Relaxed crystal structures

Fe12SiB5 (I422), relaxed in r2SCAN:
{"group": "I422", "cell": {"a": 5.168, "c": 12.861}, "sites": [["Fe", "16k", 0.1757, 0.6519, 0.0868], ["Fe", "8j", 0.3334, 0.8334, 0.25], ["Si", "2a", 0, 0, 0], ["B", "2b", 0, 0, 0.5], ["B", "4e", 0, 0, 0.1711], ["B", "4e", 0, 0, 0.3238]]}
